Relaxed structures: MgInAlTe4

In MgInAlTe4, one In atom in 5 was replaced by Ti, Ga or Cd. All runs used one cell of 35 atoms, in which the atoms and the lattice relaxed.

Ti substituting for In in MgInAlTe4 (I-4), 1 in 5, spin-polarized, relaxed in r2SCAN (VASP):
{"group": "I-4", "cell": {"a": 13.919, "c": 12.369}, "sites": [["Al", "2b", 0, 0, 0.5], ["Al", "8g", 0.0996, 0.7013, 0.0004], ["In", "8g", 0.0989, 0.1992, 0.2512], ["Mg", "2a", 0, 0, 0], ["Mg", "8g", 0.1014, 0.7, 0.4996], ["Te", "8g", 0.0384, 0.3588, 0.1298], ["Te", "8g", 0.0396, 0.8388, 0.8704], ["Te", "8g", 0.0583, 0.35, 0.6276], ["Te", "8g", 0.0617, 0.8622, 0.3715], ["Te", "8g", 0.2384, 0.7598, 0.1296], ["Ti", "2d", 0, 0.5, 0.75]]}

Ti substituting for In in MgInAlTe4 (I-4), 1 in 5, spin-polarized, relaxed in PBEsol (GPAW):
{"group": "I-4", "cell": {"a": 13.696, "c": 12.187}, "sites": [["Al", "2b", 0, 0, 0.5], ["Al", "8g", 0.0994, 0.702, 0.9999], ["In", "8g", 0.0986, 0.1994, 0.2513], ["Mg", "2a", 0, 0, 0], ["Mg", "8g", 0.1015, 0.6997, 0.5004], ["Te", "8g", 0.0349, 0.8379, 0.8657], ["Te", "8g", 0.0369, 0.3635, 0.1333], ["Te", "8g", 0.0597, 0.3467, 0.6328], ["Te", "8g", 0.0664, 0.8632, 0.368], ["Te", "8g", 0.2356, 0.2367, 0.866], ["Ti", "2d", 0, 0.5, 0.75]]}

Ga substituting for In in MgInAlTe4 (I-4), 1 in 5, relaxed in r2SCAN (VASP):
{"group": "I-4", "cell": {"a": 13.932, "c": 12.249}, "sites": [["Al", "2b", 0, 0, 0.5], ["Al", "8g", 0.098, 0.6982, 0.9956], ["Ga", "2d", 0, 0.5, 0.75], ["In", "8g", 0.0986, 0.2014, 0.2501], ["Mg", "2a", 0, 0, 0], ["Mg", "8g", 0.0993, 0.6991, 0.5046], ["Te", "8g", 0.0389, 0.3613, 0.1272], ["Te", "8g", 0.04, 0.8395, 0.8688], ["Te", "8g", 0.0592, 0.3482, 0.6378], ["Te", "8g", 0.0608, 0.8601, 0.373], ["Te", "8g", 0.2358, 0.7573, 0.1268]]}

Ga substituting for In in MgInAlTe4 (I-4), 1 in 5, relaxed in PBEsol (GPAW):
{"group": "I-4", "cell": {"a": 13.704, "c": 12.118}, "sites": [["Al", "2b", 0, 0, 0.5], ["Al", "8g", 0.098, 0.6984, 0.9961], ["Ga", "2d", 0, 0.5, 0.75], ["In", "8g", 0.0986, 0.2012, 0.25], ["Mg", "2a", 0, 0, 0], ["Mg", "8g", 0.0991, 0.6992, 0.5042], ["Te", "8g", 0.0355, 0.8381, 0.8651], ["Te", "8g", 0.0375, 0.3657, 0.1314], ["Te", "8g", 0.0607, 0.3438, 0.641], ["Te", "8g", 0.0653, 0.8616, 0.369], ["Te", "8g", 0.2347, 0.7618, 0.1308]]}

Cd substituting for In in MgInAlTe4 (I-4), 1 in 5, relaxed in r2SCAN (VASP):
{"group": "I-4", "cell": {"a": 13.891, "c": 12.355}, "sites": [["Al", "2b", 0, 0, 0.5], ["Al", "8g", 0.1022, 0.699, 0.0007], ["Cd", "2d", 0, 0.5, 0.75], ["In", "8g", 0.1004, 0.1993, 0.2504], ["Mg", "2a", 0, 0, 0], ["Mg", "8g", 0.0989, 0.6994, 0.5], ["Te", "8g", 0.0378, 0.3597, 0.1298], ["Te", "8g", 0.0397, 0.8377, 0.8719], ["Te", "8g", 0.0614, 0.8623, 0.3701], ["Te", "8g", 0.0619, 0.339, 0.6269], ["Te", "8g", 0.2375, 0.2394, 0.8691]]}

Cd substituting for In in MgInAlTe4 (I-4), 1 in 5, relaxed in PBEsol (GPAW):
{"group": "I-4", "cell": {"a": 13.658, "c": 12.167}, "sites": [["Al", "2b", 0, 0, 0.5], ["Al", "8g", 0.1022, 0.6987, 0], ["Cd", "2d", 0, 0.5, 0.75], ["In", "8g", 0.1004, 0.1996, 0.2508], ["Mg", "2a", 0, 0, 0], ["Mg", "8g", 0.0988, 0.6993, 0.5006], ["Te", "8g", 0.035, 0.8363, 0.8675], ["Te", "8g", 0.0364, 0.3645, 0.1335], ["Te", "8g", 0.0631, 0.3345, 0.6325], ["Te", "8g", 0.0662, 0.8635, 0.3662], ["Te", "8g", 0.2328, 0.2374, 0.8653]]}
